Relaxed structures: In0.9375Ga0.0625As/In0.3125Al0.6875As0.875P0.125 on AlAs0.375Sb0.625(001)

Each layer is strained to the substrate's lattice, and an alloy is one quasirandom cell.

Bulk In0.3125Al0.6875As0.875P0.125, strained in its (001) plane (11 Al, 14 As, 5 In and 2 P atoms), relaxed in r2SCAN+rVV10:
32
Lattice="8.4527 0 0 0 8.4527 0 0 0 11.0829" pbc="T T T"
Al 4.245 0.009 0.63
In 8.436 0.016 0.622
Al 4.25 4.216 0.604
Al 8.433 4.212 0.602
As 2.1 4.233 1.888
As 6.357 4.133 1.972
As 2.208 8.444 2.008
As 6.246 0.091 2.09
In 2.1 2.144 3.483
Al 6.346 2.146 3.468
In 2.06 6.308 3.513
In 6.382 6.304 3.493
As 4.329 2.223 4.887
As 8.344 2.108 4.958
As 4.23 6.24 4.97
P 8.437 6.345 5.039
In 4.279 0.022 6.342
Al 4.247 4.215 6.316
Al 8.429 4.261 6.278
Al 8.391 8.417 6.318
As 2.115 4.22 7.611
As 6.337 4.234 7.646
As 2.007 0 7.711
P 6.447 8.445 7.739
Al 2.109 2.135 8.984
Al 6.353 2.091 8.957
Al 2.117 6.313 9
Al 6.345 6.361 8.973
As 4.237 2.101 10.32
As 8.449 2.213 10.263
As 8.439 6.242 10.291
As 4.25 6.349 10.348

A superlattice of the two layers (15 Al, 45 As, 1 Ga, 32 In and 3 P atoms), relaxed in r2SCAN:
96
Lattice="8.4527 0 0 0 8.4527 0 0 0 35.0833" pbc="T T T"
In 4.242 0.029 0.82
In 8.438 4.24 0.765
In 8.44 8.438 0.757
In 4.244 4.196 0.871
As 2.097 0.032 2.324
As 6.359 0.002 2.347
As 2.086 4.196 2.343
As 6.371 4.226 2.37
In 2.109 6.345 3.844
In 2.096 2.108 3.931
In 6.358 2.107 3.897
In 6.346 6.346 3.889
As 4.247 2.113 5.447
As 0.012 6.342 5.412
As 4.218 6.341 5.401
As 8.433 2.111 5.48
In 4.249 4.248 6.973
In 8.432 4.255 6.984
In 4.249 8.431 6.974
In 8.432 8.425 6.985
As 2.115 0.001 8.479
As 2.116 4.226 8.483
As 6.339 4.326 8.572
As 6.34 8.352 8.567
In 2.109 2.11 10.013
In 6.345 2.11 10.011
In 2.109 6.343 10.009
Ga 6.342 6.343 10.005
As 4.327 6.351 11.431
As 4.226 2.1 11.536
As 8.352 6.343 11.454
As 0.001 2.11 11.559
In 4.243 4.256 13
In 4.246 8.421 13.046
In 8.433 4.256 13.053
In 8.434 8.423 13.064
As 2.139 4.264 14.549
As 6.311 4.233 14.58
As 2.122 8.415 14.589
As 6.331 8.447 14.623
In 2.15 2.129 16.074
In 6.3 2.131 16.127
In 6.307 6.322 16.142
In 2.146 6.323 16.171
As 0.012 2.213 17.583
As 4.21 2.111 17.726
As 8.436 6.244 17.65
As 4.245 6.341 17.773
In 8.433 0.027 19.032
Al 8.441 4.203 19.005
Al 4.242 0.014 19.075
Al 4.235 4.213 19.066
As 2.083 4.233 20.321
As 6.368 4.125 20.384
As 2.197 8.447 20.428
As 6.252 0.098 20.509
In 2.092 2.142 21.902
Al 6.35 2.148 21.883
In 2.052 6.312 21.929
In 6.387 6.302 21.895
As 4.329 2.223 23.289
As 8.341 2.107 23.371
As 4.232 6.242 23.367
P 8.432 6.347 23.447
In 4.279 0.022 24.737
Al 4.247 4.216 24.708
Al 8.428 4.263 24.673
Al 8.389 8.418 24.716
As 2.114 4.221 25.993
As 6.337 4.234 26.029
As 2.004 0 26.099
P 6.449 8.445 26.128
Al 6.355 2.094 27.331
Al 6.348 6.358 27.347
Al 2.105 2.139 27.359
Al 2.113 6.31 27.375
As 8.447 2.22 28.638
As 4.238 2.103 28.673
As 8.437 6.234 28.664
As 4.25 6.348 28.701
Al 4.245 0.008 30.05
Al 4.254 4.216 30.027
In 8.436 0.014 30.062
Al 8.427 4.212 30.066
As 2.121 4.234 31.312
As 6.332 4.138 31.421
As 2.218 8.441 31.423
As 6.236 0.086 31.508
In 2.138 2.141 32.891
Al 6.318 2.132 32.886
In 2.097 6.307 32.928
In 6.353 6.317 32.935
As 4.332 2.139 34.341
As 8.353 2.117 34.284
P 0.003 6.335 34.385
As 4.221 6.315 34.449
